Relaxed point defects in Li2GeSe3 (Cmc21)

Each is one defect in a periodic cell, named by the atoms that it adds and removes. Nearby atoms may have rearranged, and its site needn't be the most stable one. Unless it was free, the lattice is the bulk crystal's, which may come from another functional.

Se in place of one Li atom (Ge12Li23Se37, charge +3), loosely relaxed in r2SCAN:
72
Lattice="12.4548 0 0 0 0 -12.9742 6.2274 10.7661 -6.4871" pbc="T T T"
Se 14.424 9.417 -17.433
Se 10.43 9.342 -17.015
Se 6.503 9.674 -16.702
Li 16.764 8.241 -16.627
Ge 12.428 8.322 -16.559
Li 8.546 8.008 -15.906
Ge 6.166 9.692 -14.265
Se 6.448 4.5 -14.061
Se 12.65 8.371 -14.121
Se 16.571 8.615 -14.04
Se 10.495 5.128 -13.913
Se 14.476 5.01 -13.841
Se 12.606 1.287 -13.5
Se 8.03 8.571 -13.459
Li 10.406 9.65 -13.467
Ge 12.509 6.063 -13.291
Li 4.303 6.164 -13.304
Ge 6.116 2.317 -13.151
Li 2.371 2.654 -12.976
Li 10.439 2.734 -13.029
Li 8.297 6.075 -13.033
Li 14.644 9.721 -12.915
Ge 12.571 1.177 -10.992
Se 10.516 9.375 -10.858
Se 12.506 6.082 -10.818
Se 6.238 2.36 -10.749
Se 4.375 5.771 -10.737
Se 8.301 5.651 -10.571
Se 10.557 2.204 -10.544
Se 2.038 2.322 -10.473
Se 6.061 9.676 -10.276
Se 14.447 9.321 -10.133
Ge 6.284 4.712 -10.007
Li 14.579 4.792 -9.999
Li 8.349 8.187 -10.037
Ge 12.325 8.307 -9.951
Li 4.134 1.048 -9.883
Li 8.395 1.091 -9.929
Li 10.551 4.62 -9.853
Li 16.541 7.975 -9.616
Ge 6.295 9.874 -7.9
Se 6.179 4.642 -7.558
Se 14.379 5.145 -7.484
Se 11.929 8.239 -7.524
Se 8.108 1.259 -7.425
Se 4.157 1.389 -7.401
Se 8.035 8.471 -7.386
Se 10.441 4.871 -7.34
Se 14.49 9.657 -7.058
Se 12.329 1.213 -7.019
Se 16.858 8.723 -6.907
Ge 6.158 2.337 -6.805
Li 8.222 5.982 -6.68
Ge 12.368 5.962 -6.738
Li 2.123 2.68 -6.601
Li 4.125 5.877 -6.555
Li 10.082 2.519 -6.471
Li 9.993 9.773 -6.475
Ge 12.37 1.217 -4.572
Se 6.191 2.394 -4.347
Se 12.483 6.043 -4.288
Se 8.163 5.798 -4.153
Se 4.256 5.713 -4.06
Se 1.899 2.248 -4.041
Se 10.43 2.29 -3.933
Li 4.084 1.02 -3.622
Li 8.27 1.095 -3.645
Ge 6.253 4.668 -3.566
Li 10.393 4.756 -3.439
Li 14.486 4.652 -3.342
Se 4.277 1.268 -1.009
Se 8.263 1.316 -0.928

Se in place of one Li atom (Ge12Li23Se37, charge -1), relaxed in r2SCAN:
72
Lattice="12.4548 0 0 0 0 -12.9742 6.2274 10.7661 -6.4871" pbc="T T T"
Se 10.476 9.524 -17.209
Se 14.41 9.432 -17.141
Se 6.197 9.603 -16.661
Ge 12.404 8.439 -16.54
Li 8.444 8.173 -16.427
Li 16.419 8.265 -16.092
Ge 6.255 9.553 -14.162
Se 12.427 8.334 -14.072
Se 6.329 4.68 -13.996
Se 10.556 4.913 -13.884
Se 14.455 5.003 -13.92
Se 8.196 8.308 -13.874
Se 8.248 1.384 -13.805
Se 16.714 8.513 -13.571
Se 12.261 1.056 -13.424
Li 2.1 2.456 -13.384
Ge 6.215 2.372 -13.278
Ge 12.492 6.03 -13.294
Li 14.515 9.782 -13.276
Li 4.241 6.017 -13.182
Li 10.309 9.559 -13.236
Li 8.355 5.96 -13.087
Li 10.187 2.626 -12.789
Ge 12.475 1.092 -10.97
Se 6.148 2.406 -10.793
Se 12.5 6.107 -10.82
Se 2.049 2.176 -10.729
Se 10.36 9.314 -10.707
Se 14.322 9.474 -10.723
Se 4.222 5.719 -10.645
Se 8.164 5.75 -10.58
Se 10.594 2.263 -10.275
Se 6.096 9.494 -10.2
Li 8.29 1.119 -10.05
Ge 12.379 8.421 -10.062
Li 14.473 4.566 -10
Ge 6.189 4.695 -9.994
Li 10.459 4.782 -9.904
Li 16.333 8.144 -9.845
Li 4.104 1.069 -9.712
Li 8.351 8.149 -9.674
Ge 6.099 9.543 -7.743
Se 12.343 8.493 -7.593
Se 8.346 1.441 -7.524
Se 6.184 4.637 -7.544
Se 14.364 5.273 -7.503
Se 10.48 5.061 -7.392
Se 16.611 8.385 -7.278
Se 4.366 1.277 -7.201
Se 8.092 8.527 -7.134
Se 12.902 1.021 -6.928
Ge 6.359 2.334 -6.773
Li 10.618 2.529 -6.807
Ge 12.358 6.224 -6.75
Li 10.251 9.876 -6.791
Li 8.213 6.018 -6.663
Li 14.507 9.693 -6.696
Li 4.193 5.956 -6.51
Se 14.299 3.578 -5.694
Ge 12.48 1.019 -4.512
Li 4.1 1.133 -4.299
Se 6.331 2.475 -4.309
Se 12.511 6.148 -4.304
Se 10.48 2.149 -4.229
Se 8.372 5.707 -4.153
Se 4.461 5.933 -4.017
Li 14.657 4.723 -3.531
Ge 6.377 4.768 -3.485
Li 8.354 1.08 -3.358
Se 1.863 1.908 -3.418
Li 10.573 4.55 -3.444
Se 4.332 1.443 -1.236

Se in place of one Li atom (Ge12Li23Se37, charge +2, atomic moments summing to 0.6 μB), loosely relaxed in r2SCAN:
72
Lattice="12.4548 0 0 0 0 -12.9742 6.2274 10.7661 -6.4871" pbc="T T T"
Se 14.565 9.427 -17.222
Se 10.534 9.392 -17.077
Se 6.402 9.654 -16.686
Ge 12.465 8.278 -16.542
Li 16.736 8.099 -16.447
Li 8.558 8.125 -15.97
Ge 6.187 9.654 -14.228
Se 6.235 4.682 -14.05
Se 12.63 8.344 -14.122
Se 10.479 5.095 -13.966
Se 16.636 8.535 -13.917
Se 14.435 4.971 -13.794
Se 12.497 1.258 -13.466
Se 8.109 8.599 -13.482
Li 10.452 9.723 -13.442
Ge 6.186 2.405 -13.259
Ge 12.463 6.036 -13.269
Li 4.208 6.12 -13.168
Li 10.259 2.711 -13.053
Li 8.253 6.058 -13.132
Li 2.306 2.617 -12.913
Li 14.624 9.686 -12.929
Ge 12.508 1.167 -10.965
Se 10.565 9.464 -10.873
Se 6.232 2.421 -10.819
Se 12.409 6.098 -10.817
Se 4.337 5.779 -10.653
Se 8.264 5.708 -10.632
Se 10.519 2.251 -10.542
Se 1.992 2.26 -10.409
Se 14.493 9.291 -10.39
Li 8.396 8.26 -10.161
Se 6.076 9.682 -10.223
Li 14.499 4.776 -10.082
Li 8.345 1.189 -9.967
Ge 6.283 4.723 -10.014
Ge 12.395 8.373 -10.013
Li 4.195 1.093 -9.927
Li 10.452 4.669 -9.826
Li 16.492 8.015 -9.583
Ge 6.364 9.837 -7.842
Se 6.265 4.648 -7.555
Se 14.336 5.091 -7.556
Se 11.984 8.257 -7.6
Se 8.106 1.238 -7.446
Se 4.176 1.436 -7.436
Se 8.185 8.513 -7.445
Se 10.42 4.852 -7.314
Se 12.308 1.17 -6.999
Se 17.036 8.427 -6.888
Ge 6.182 2.351 -6.794
Ge 12.351 5.997 -6.828
Li 2.089 2.66 -6.652
Li 8.26 6.053 -6.659
Se 14.807 9.261 -6.659
Li 4.116 5.716 -6.632
Li 10.163 9.813 -6.571
Li 10.07 2.492 -6.46
Ge 12.364 1.214 -4.549
Se 6.23 2.432 -4.337
Se 12.523 6.044 -4.35
Se 1.907 2.244 -4.073
Se 4.183 5.666 -4.138
Se 8.105 5.88 -4.141
Se 10.417 2.284 -3.921
Li 8.255 1.02 -3.569
Li 4.121 1.072 -3.532
Ge 6.207 4.72 -3.535
Li 10.358 4.789 -3.51
Li 14.469 4.612 -3.292
Se 4.249 1.376 -0.982
Se 8.202 1.469 -1.015

Se in place of one Ge atom (Ge11Li24Se37, charge +2), loosely relaxed in r2SCAN:
72
Lattice="12.4548 0 0 0 0 -12.9742 6.2274 10.7661 -6.4871" pbc="T T T"
Se 10.475 9.29 -17.288
Se 14.404 9.278 -17.274
Se 6.212 9.614 -16.692
Ge 12.438 8.328 -16.537
Li 16.438 8.219 -16.232
Li 8.443 8.283 -16.194
Ge 6.219 9.635 -14.223
Se 12.441 8.324 -14.081
Se 10.506 4.978 -13.858
Se 14.437 5.002 -13.885
Se 16.716 8.53 -13.716
Se 8.193 8.573 -13.681
Se 6.241 4.885 -13.633
Se 12.517 1.176 -13.44
Ge 12.47 6.036 -13.264
Ge 6.233 2.521 -13.184
Li 10.401 9.722 -13.218
Li 14.511 9.699 -13.223
Li 8.385 6.139 -13.095
Li 10.27 2.578 -13.033
Li 4.086 6.113 -12.994
Li 2.246 2.652 -12.934
Ge 12.441 1.122 -10.977
Se 12.458 6.055 -10.801
Se 6.201 2.406 -10.745
Se 10.512 9.38 -10.684
Se 14.425 9.36 -10.689
Se 8.193 5.733 -10.577
Se 10.452 2.183 -10.477
Se 4.241 5.789 -10.484
Se 1.933 2.221 -10.378
Se 6.233 9.61 -10.202
Li 4.103 0.949 -10.083
Li 8.284 0.933 -10.079
Ge 6.21 4.696 -9.978
Ge 12.465 8.337 -10.03
Li 10.449 4.644 -9.904
Li 14.464 4.688 -9.82
Li 8.455 8.203 -9.783
Li 16.463 8.25 -9.702
Ge 6.257 9.671 -7.742
Se 6.259 4.663 -7.552
Se 12.463 8.3 -7.58
Se 8.21 1.344 -7.533
Se 4.225 1.372 -7.524
Se 10.499 4.952 -7.378
Se 14.431 4.975 -7.263
Se 8.218 8.568 -7.198
Se 16.741 8.627 -7.139
Se 12.442 1.142 -6.955
Ge 6.225 2.341 -6.938
Li 4.23 6.134 -6.933
Li 8.285 6.085 -6.835
Li 10.429 9.82 -6.846
Li 14.489 9.815 -6.819
Ge 12.44 6.029 -6.726
Li 2.208 2.539 -6.503
Li 10.208 2.546 -6.498
Ge 12.46 1.117 -4.499
Se 6.264 2.363 -4.492
Se 4.287 5.738 -4.29
Se 12.405 6.024 -4.281
Se 8.095 5.812 -4.198
Se 10.495 2.202 -3.953
Se 1.98 2.177 -3.943
Li 4.211 1.03 -3.489
Li 8.307 1.001 -3.48
Se 6.192 4.713 -3.479
Li 10.391 4.658 -3.393
Li 14.441 4.65 -3.42
Se 8.172 1.529 -0.979
Se 4.276 1.559 -0.982

Se in place of one Ge atom (Ge11Li24Se37, charge +1, atomic moments summing to 0.7 μB), loosely relaxed in r2SCAN:
72
Lattice="12.4548 0 0 0 0 -12.9742 6.2274 10.7661 -6.4871" pbc="T T T"
Se 10.478 9.314 -17.276
Se 14.398 9.293 -17.27
Se 6.222 9.629 -16.706
Ge 12.434 8.338 -16.53
Li 16.452 8.22 -16.268
Li 8.447 8.298 -16.193
Ge 6.215 9.638 -14.243
Se 12.442 8.324 -14.074
Se 10.508 4.98 -13.863
Se 14.449 5.013 -13.88
Se 16.718 8.507 -13.755
Se 8.187 8.574 -13.683
Se 6.249 4.892 -13.649
Se 12.506 1.17 -13.466
Ge 12.472 6.031 -13.263
Ge 6.234 2.518 -13.196
Li 10.396 9.726 -13.209
Li 14.527 9.682 -13.223
Li 8.396 6.14 -13.067
Li 10.267 2.575 -13.031
Li 2.244 2.64 -12.947
Li 4.098 6.118 -12.94
Ge 12.447 1.141 -11.006
Se 6.205 2.442 -10.761
Se 12.464 6.051 -10.8
Se 10.503 9.368 -10.683
Se 14.419 9.361 -10.686
Se 8.187 5.771 -10.566
Se 10.469 2.207 -10.49
Se 1.94 2.232 -10.42
Se 4.237 5.806 -10.448
Se 6.219 9.615 -10.218
Li 4.118 0.981 -10.087
Li 8.291 0.964 -10.098
Ge 6.218 4.725 -9.953
Ge 12.459 8.334 -10.026
Li 10.433 4.663 -9.898
Li 14.466 4.682 -9.799
Li 8.448 8.213 -9.754
Li 16.453 8.256 -9.674
Ge 6.25 9.666 -7.757
Se 4.234 1.344 -7.563
Se 8.221 1.306 -7.57
Se 12.456 8.292 -7.577
Se 6.273 4.622 -7.529
Se 10.488 4.956 -7.367
Se 14.423 4.959 -7.27
Se 8.206 8.568 -7.204
Se 16.741 8.618 -7.13
Se 12.435 1.14 -6.972
Ge 6.237 2.279 -6.93
Li 4.236 6.105 -6.911
Li 8.273 6.081 -6.769
Li 10.417 9.817 -6.838
Li 14.486 9.803 -6.814
Ge 12.441 6.01 -6.725
Li 2.234 2.516 -6.503
Li 10.194 2.534 -6.517
Ge 12.451 1.127 -4.515
Se 6.265 2.288 -4.518
Se 4.298 5.758 -4.255
Se 12.403 6.035 -4.275
Se 8.097 5.833 -4.145
Se 1.967 2.187 -3.957
Se 10.482 2.208 -3.978
Li 4.2 1.031 -3.503
Li 8.299 1.01 -3.483
Se 6.192 4.709 -3.44
Li 10.38 4.664 -3.391
Li 14.454 4.66 -3.42
Se 8.169 1.517 -0.984
Se 4.282 1.555 -0.997

Li in place of one Se atom (Ge12Li25Se35, charge +1), relaxed in r2SCAN:
72
Lattice="12.4548 0 0 0 0 -12.9742 6.2274 10.7661 -6.4871" pbc="T T T"
Se 10.477 9.346 -17.13
Se 14.421 9.328 -17.142
Ge 12.447 8.34 -16.484
Se 6.243 9.777 -16.366
Li 8.38 8.118 -16.266
Li 16.54 8.127 -16.278
Se 6.226 4.669 -14.105
Se 12.433 8.278 -14.034
Se 14.448 4.966 -13.875
Se 10.496 4.926 -13.838
Se 8.173 8.521 -13.668
Se 16.723 8.525 -13.68
Ge 6.224 9.797 -13.719
Se 12.446 1.142 -13.442
Ge 6.228 2.393 -13.299
Ge 12.467 5.987 -13.251
Li 10.343 9.711 -13.203
Li 14.535 9.684 -13.195
Li 4.218 6.069 -13.097
Li 8.259 6.054 -13.13
Li 2.231 2.59 -12.926
Li 10.219 2.563 -12.888
Ge 12.456 1.082 -10.998
Se 6.233 2.452 -10.839
Se 12.473 6.04 -10.798
Se 10.479 9.3 -10.669
Se 14.43 9.317 -10.659
Se 4.31 5.84 -10.588
Se 8.149 5.846 -10.616
Se 1.891 2.288 -10.347
Se 10.561 2.268 -10.324
Li 10.331 4.806 -10.123
Li 14.592 4.806 -10.06
Se 6.239 9.429 -10.135
Li 8.313 1.032 -9.971
Li 4.135 1.056 -9.978
Ge 6.237 4.724 -10.001
Ge 12.458 8.335 -10.011
Li 8.475 8.179 -9.601
Li 16.448 8.195 -9.619
Li 12.436 3.207 -8.605
Ge 6.226 9.61 -7.699
Se 6.246 4.626 -7.553
Se 10.567 4.895 -7.516
Se 14.317 4.854 -7.477
Se 12.456 8.281 -7.542
Se 4.198 1.419 -7.447
Se 8.243 1.386 -7.441
Se 16.729 8.557 -7.051
Se 8.177 8.565 -7.034
Ge 6.227 2.296 -6.829
Li 4.174 6.041 -6.842
Li 8.285 6.058 -6.794
Ge 12.447 6.017 -6.725
Li 10.42 9.722 -6.678
Li 14.493 9.724 -6.691
Li 3.083 3.197 -5.958
Li 9.405 3.185 -6.013
Ge 12.459 0.739 -4.924
Se 6.226 2.279 -4.343
Se 4.21 5.515 -4.285
Se 8.255 5.512 -4.259
Se 12.431 6.019 -4.294
Se 1.86 1.961 -4.174
Se 10.589 1.952 -4.205
Ge 6.227 4.573 -3.596
Li 4.105 0.943 -3.464
Li 8.347 0.957 -3.47
Li 14.383 4.465 -3.364
Li 10.513 4.422 -3.332
Se 8.215 1.385 -0.951
Se 4.246 1.377 -0.945

Li in place of one Se atom (Ge12Li25Se35, charge +3), loosely relaxed in r2SCAN:
72
Lattice="12.4548 0 0 0 0 -12.9742 6.2274 10.7661 -6.4871" pbc="T T T"
Se 10.587 9.468 -17.303
Li 8.388 8.103 -17.199
Se 5.909 9.383 -17.032
Se 14.452 9.362 -16.929
Ge 12.419 8.358 -16.511
Li 16.217 7.806 -16.139
Ge 6.313 8.954 -14.742
Se 8.402 8.292 -14.396
Se 6.304 4.694 -14.111
Se 12.321 8.237 -14.054
Se 4.218 1.468 -13.847
Se 14.434 4.937 -13.772
Se 10.494 4.855 -13.694
Se 16.914 8.507 -13.571
Li 14.45 9.67 -13.461
Se 12.438 1.108 -13.411
Ge 6.231 2.421 -13.258
Ge 12.454 5.976 -13.187
Li 8.323 6.075 -13.077
Li 10.339 9.717 -13.15
Li 4.233 5.941 -13.041
Li 10.158 2.478 -12.841
Li 2.206 2.557 -12.771
Ge 12.361 0.997 -10.986
Se 14.455 9.326 -10.856
Se 6.241 2.534 -10.809
Se 12.48 6.031 -10.75
Se 8.077 5.994 -10.567
Se 10.529 9.329 -10.636
Se 4.237 5.875 -10.534
Se 10.522 2.173 -10.231
Li 10.261 4.813 -10.211
Se 1.805 2.006 -10.133
Se 6.304 9.675 -10.105
Li 14.582 4.666 -10.034
Ge 6.192 4.792 -9.976
Ge 12.537 8.334 -10.047
Li 4.218 1.059 -9.92
Li 8.228 1.08 -9.867
Li 16.446 8.289 -9.713
Li 8.575 8.25 -9.533
Li 12.374 3.176 -8.534
Se 10.569 4.933 -7.557
Se 12.619 8.295 -7.585
Ge 6.252 9.557 -7.625
Se 6.209 4.628 -7.544
Se 14.29 4.773 -7.451
Se 4.188 1.423 -7.381
Se 8.283 1.455 -7.344
Se 16.71 8.533 -7.162
Li 8.272 6.033 -6.979
Se 8.255 8.564 -7.015
Li 4.12 6.016 -6.948
Ge 6.229 2.308 -6.771
Ge 12.459 6.033 -6.767
Li 10.569 9.762 -6.846
Li 14.552 9.745 -6.467
Li 9.405 3.326 -5.962
Li 3.091 3.229 -5.895
Se 8.256 5.437 -4.424
Se 6.206 2.277 -4.292
Se 4.246 5.528 -4.324
Se 12.442 6.06 -4.323
Ge 12.469 1.243 -3.852
Se 10.484 2.243 -3.875
Se 2.001 2.236 -3.791
Ge 6.25 4.569 -3.593
Li 8.281 0.896 -3.408
Li 4.203 0.932 -3.327
Li 14.46 4.747 -3.272
Li 10.415 4.779 -3.204
Se 8.165 1.323 -0.899

Li in place of one Se atom (Ge12Li25Se35, charge -1), relaxed in r2SCAN:
72
Lattice="12.4548 0 0 0 0 -12.9742 6.2274 10.7661 -6.4871" pbc="T T T"
Se 10.489 9.331 -17.168
Se 14.413 9.343 -17.168
Se 6.23 9.393 -16.988
Ge 12.454 8.323 -16.516
Li 8.408 8.204 -16.169
Li 16.495 8.2 -16.184
Ge 6.229 10.162 -14.399
Se 12.453 8.301 -14.051
Se 6.222 4.688 -14.032
Se 16.798 8.737 -13.752
Se 10.461 4.998 -13.743
Se 14.455 5.004 -13.739
Se 8.105 8.736 -13.737
Se 12.428 1.082 -13.571
Ge 6.233 2.391 -13.228
Ge 12.456 6.022 -13.206
Li 4.237 6.301 -13.172
Li 8.216 6.296 -13.18
Li 10.327 9.687 -13.234
Li 14.577 9.678 -13.23
Li 2.154 2.517 -13.055
Li 10.282 2.537 -12.99
Ge 12.459 0.848 -11.184
Se 6.241 2.434 -10.762
Se 4.265 5.753 -10.652
Se 8.187 5.765 -10.655
Se 12.455 6.058 -10.749
Se 10.5 9.368 -10.673
Se 14.403 9.372 -10.67
Se 1.872 2.072 -10.414
Se 10.612 2.083 -10.375
Se 6.227 9.594 -10.276
Li 10.369 4.646 -10.028
Li 14.535 4.629 -10.041
Ge 6.231 4.741 -10.004
Ge 12.453 8.356 -10.008
Li 4.149 1.008 -9.932
Li 8.333 1.013 -9.914
Li 8.364 8.22 -9.865
Li 16.544 8.214 -9.884
Li 12.494 2.429 -8.422
Ge 6.219 9.539 -7.906
Se 6.229 4.69 -7.536
Se 12.463 8.184 -7.536
Se 4.225 1.431 -7.389
Se 8.234 1.421 -7.377
Se 14.307 4.689 -7.433
Se 10.535 4.755 -7.425
Se 8.21 8.491 -7.296
Se 16.692 8.463 -7.31
Ge 6.231 2.384 -6.765
Ge 12.438 5.894 -6.73
Li 4.117 6.012 -6.742
Li 8.303 6.052 -6.707
Li 10.389 9.656 -6.722
Li 14.538 9.663 -6.724
Li 2.848 2.949 -5.853
Li 9.615 2.96 -5.865
Ge 12.468 1.141 -4.923
Se 6.234 2.411 -4.295
Se 12.46 5.995 -4.279
Se 4.236 5.71 -4.173
Se 8.209 5.719 -4.152
Se 10.568 2.172 -3.758
Se 1.906 2.169 -3.74
Ge 6.222 4.708 -3.518
Li 4.101 1.038 -3.428
Li 8.373 1.045 -3.434
Li 10.403 4.595 -3.256
Li 14.511 4.594 -3.251
Se 4.279 1.352 -0.892
Se 8.195 1.366 -0.895

Li in place of one Se atom (Ge12Li25Se35, charge -3), relaxed in r2SCAN:
72
Lattice="12.4548 0 0 0 0 -12.9742 6.2274 10.7661 -6.4871" pbc="T T T"
Se 10.539 9.19 -17.206
Se 14.359 9.208 -17.2
Se 6.214 9.375 -17.031
Ge 12.453 8.093 -16.424
Li 16.486 8.142 -16.292
Li 8.402 8.155 -16.289
Ge 6.215 10.076 -14.433
Se 6.238 4.691 -14.058
Se 12.453 8.308 -13.993
Se 8.112 8.639 -13.849
Se 16.791 8.61 -13.849
Se 12.431 1.067 -13.557
Se 10.44 4.967 -13.549
Se 14.459 4.952 -13.523
Li 10.3 9.68 -13.378
Li 14.612 9.671 -13.386
Ge 6.235 2.405 -13.226
Li 4.234 6.241 -13.151
Ge 12.449 6.047 -13.101
Li 8.224 6.272 -13.137
Li 2.145 2.481 -12.947
Li 10.291 2.518 -12.908
Ge 12.452 0.856 -11.153
Se 10.429 9.52 -10.888
Se 14.46 9.529 -10.889
Se 6.237 2.452 -10.768
Se 12.451 6.258 -10.703
Se 4.278 5.781 -10.629
Se 8.175 5.798 -10.617
Se 1.859 2.051 -10.346
Se 10.605 2.073 -10.34
Se 6.227 9.608 -10.279
Ge 12.447 8.666 -10.114
Li 4.146 0.908 -9.999
Li 8.321 0.92 -9.988
Li 10.398 4.739 -9.964
Li 14.499 4.708 -9.993
Ge 6.228 4.762 -9.964
Li 8.427 8.301 -9.874
Li 16.477 8.292 -9.908
Li 12.429 2.855 -8.346
Ge 6.217 9.517 -7.906
Se 12.45 8.398 -7.814
Se 4.238 1.427 -7.458
Se 14.311 4.628 -7.453
Se 6.233 4.679 -7.511
Se 8.252 1.428 -7.45
Se 10.592 4.639 -7.436
Se 8.224 8.488 -7.302
Se 16.669 8.463 -7.327
Li 4.009 5.935 -6.861
Li 8.44 5.954 -6.852
Ge 6.244 2.34 -6.801
Li 10.496 9.636 -6.765
Li 14.414 9.63 -6.763
Ge 12.461 6.032 -6.512
Li 2.83 2.987 -5.898
Li 9.624 3.006 -5.87
Ge 12.465 1.183 -4.908
Se 6.25 2.369 -4.314
Se 4.231 5.642 -4.216
Se 8.228 5.655 -4.215
Se 1.917 2.195 -3.745
Se 10.567 2.196 -3.734
Se 12.468 5.762 -3.721
Ge 6.232 4.681 -3.563
Li 4.084 1.061 -3.436
Li 8.407 1.055 -3.416
Li 10.344 4.59 -3.056
Li 14.582 4.581 -3.036
Se 4.265 1.379 -0.879
Se 8.209 1.379 -0.866

Li in place of one Se atom (Ge12Li25Se35, charge +2, atomic moments summing to 0.7 μB), loosely relaxed in r2SCAN:
72
Lattice="12.4548 0 0 0 0 -12.9742 6.2274 10.7661 -6.4871" pbc="T T T"
Se 10.562 9.421 -17.281
Li 8.386 8.096 -17.053
Se 5.988 9.314 -16.914
Se 14.458 9.334 -16.948
Ge 12.424 8.333 -16.498
Li 16.279 7.856 -16.095
Ge 6.3 8.894 -14.634
Se 6.294 4.675 -14.09
Se 8.418 8.351 -14.148
Se 12.322 8.261 -14.04
Se 4.222 1.444 -13.812
Se 14.429 4.951 -13.803
Se 10.511 4.854 -13.714
Se 16.859 8.523 -13.482
Li 14.44 9.706 -13.424
Ge 6.231 2.404 -13.227
Ge 12.458 5.994 -13.203
Li 4.228 5.949 -13.088
Li 8.319 6.025 -13.094
Li 10.354 9.728 -13.071
Li 10.227 2.455 -12.889
Li 2.162 2.56 -12.838
Ge 12.39 1.006 -11.039
Se 6.25 2.488 -10.776
Se 12.473 6.068 -10.764
Se 14.435 9.385 -10.812
Se 4.258 5.842 -10.591
Se 8.078 5.949 -10.583
Se 10.509 9.366 -10.573
Se 10.527 2.196 -10.266
Li 10.276 4.803 -10.255
Se 1.827 2.11 -10.207
Se 6.316 9.641 -10.173
Li 14.576 4.722 -10.073
Li 4.184 1.045 -9.971
Ge 6.195 4.759 -9.974
Ge 12.522 8.371 -10.025
Li 8.26 1.064 -9.893
Li 16.479 8.278 -9.766
Li 8.523 8.23 -9.526
Li 12.384 3.214 -8.556
Ge 6.232 9.517 -7.745
Se 10.556 4.987 -7.581
Se 12.589 8.332 -7.558
Se 6.178 4.631 -7.533
Se 14.302 4.872 -7.498
Se 4.24 1.36 -7.424
Se 8.295 1.469 -7.373
Se 16.669 8.545 -7.216
Se 8.2 8.556 -6.983
Li 8.239 6.028 -6.911
Ge 6.239 2.309 -6.784
Li 4.136 6.05 -6.817
Ge 12.446 6.063 -6.753
Li 10.522 9.733 -6.836
Li 14.557 9.726 -6.479
Li 2.92 3.105 -6.076
Li 9.483 3.323 -6.01
Se 8.266 5.47 -4.36
Se 6.213 2.293 -4.303
Se 4.264 5.583 -4.259
Se 12.451 6.033 -4.307
Se 2.022 2.222 -3.963
Se 10.478 2.199 -4.026
Ge 6.254 4.586 -3.578
Li 8.329 0.976 -3.383
Ge 12.471 1.268 -3.382
Li 4.16 1.019 -3.316
Li 14.51 4.646 -3.306
Li 10.411 4.618 -3.226
Se 8.168 1.315 -0.871
Se 12.447 1.149 -0.83

Li in place of one Se atom (Ge12Li25Se35, charge -2, atomic moments summing to 0.7 μB), relaxed in r2SCAN:
72
Lattice="12.4548 0 0 0 0 -12.9742 6.2274 10.7661 -6.4871" pbc="T T T"
Se 10.514 9.269 -17.181
Se 14.384 9.283 -17.182
Se 6.228 9.393 -17.002
Ge 12.453 8.216 -16.463
Li 8.409 8.197 -16.218
Li 16.49 8.188 -16.24
Ge 6.226 10.143 -14.414
Se 6.221 4.702 -14.041
Se 12.455 8.316 -14.012
Se 8.107 8.707 -13.782
Se 16.798 8.697 -13.802
Se 10.46 4.992 -13.652
Se 12.429 1.067 -13.567
Se 14.454 4.992 -13.641
Li 10.321 9.677 -13.284
Li 14.59 9.669 -13.284
Ge 6.231 2.405 -13.234
Li 4.23 6.29 -13.159
Li 8.221 6.291 -13.172
Ge 12.454 6.049 -13.138
Li 2.148 2.508 -13.024
Li 10.292 2.536 -12.958
Ge 12.46 0.856 -11.175
Se 6.238 2.45 -10.773
Se 10.467 9.441 -10.769
Se 14.437 9.451 -10.765
Se 12.456 6.157 -10.71
Se 4.272 5.777 -10.639
Se 8.178 5.784 -10.647
Se 1.874 2.066 -10.401
Se 10.613 2.081 -10.367
Se 6.223 9.588 -10.267
Li 4.153 0.963 -9.963
Li 8.328 0.972 -9.951
Li 10.38 4.685 -10.009
Li 14.524 4.663 -10.022
Ge 6.229 4.754 -9.984
Ge 12.454 8.512 -10.038
Li 16.505 8.249 -9.866
Li 8.397 8.252 -9.859
Li 12.483 2.621 -8.409
Ge 6.219 9.516 -7.896
Se 12.458 8.297 -7.671
Se 14.308 4.606 -7.46
Se 6.229 4.685 -7.521
Se 10.549 4.655 -7.451
Se 4.229 1.414 -7.419
Se 8.238 1.408 -7.411
Se 8.22 8.481 -7.29
Se 16.681 8.458 -7.294
Ge 6.234 2.36 -6.789
Li 4.043 5.954 -6.805
Li 8.384 5.988 -6.769
Li 14.47 9.653 -6.753
Li 10.448 9.644 -6.748
Ge 12.441 5.903 -6.641
Li 2.83 2.94 -5.883
Li 9.642 2.938 -5.892
Ge 12.468 1.147 -4.904
Se 6.24 2.404 -4.314
Se 4.227 5.686 -4.197
Se 8.211 5.705 -4.176
Se 12.459 5.89 -3.992
Se 1.911 2.181 -3.74
Se 10.57 2.187 -3.749
Ge 6.22 4.706 -3.537
Li 4.097 1.052 -3.436
Li 8.385 1.06 -3.431
Li 10.379 4.602 -3.165
Li 14.529 4.596 -3.153
Se 4.271 1.367 -0.892
Se 8.204 1.385 -0.886
